Relaxed point defects in Lu2PtGe6 (Cmce)

Each is one defect in a periodic cell, named by the atoms that it adds and removes. Nearby atoms may have rearranged, and its site needn't be the most stable one. Unless it was free, the lattice is the bulk crystal's, which may come from another functional.

One interstitial H atom (Ge24HLu8Pt4), relaxed in r2SCAN with the lattice free:
37
Lattice="4.0141 3.9898 -0.0179 -4.0141 3.9898 -0.0179 0 -0.0929 21.6787" pbc="T T T"
Ge 0.001 1.021 0.554
Ge 0.001 4.884 0.922
Lu -2.023 2.952 1.696
Lu 2.026 2.952 1.696
Pt 0.001 0.97 2.985
Ge 0.001 3.195 4.121
Ge -1.788 4.961 4.115
Ge 1.79 4.961 4.115
Ge 0.001 6.731 4.099
Ge 0.001 2.764 6.592
Ge -2.226 4.982 6.584
Ge 2.229 4.982 6.584
Ge 0.001 7.189 6.569
Pt 0.001 4.981 7.743
Lu -2.015 2.996 9.038
Lu 2.018 2.996 9.038
Ge 0.001 1.016 9.69
Ge 0.001 4.981 10.169
Ge 0.001 2.841 11.39
Ge 0.001 7.037 11.605
Lu -1.943 4.896 12.555
Lu 1.946 4.896 12.555
H 0.001 5.667 12.827
Pt 0.001 2.79 13.842
Ge 0.001 0.591 15.011
Ge -2.221 2.822 15.011
Ge 2.223 2.822 15.011
Ge 0.001 5.011 15.032
Ge 0.001 1.049 17.494
Ge -1.79 2.816 17.483
Ge 1.793 2.816 17.483
Ge 0.001 4.582 17.504
Pt 0.001 6.816 18.62
Lu -2.025 4.831 19.905
Lu 2.027 4.831 19.905
Ge 0.001 2.899 20.671
Ge 0.001 6.765 21.05
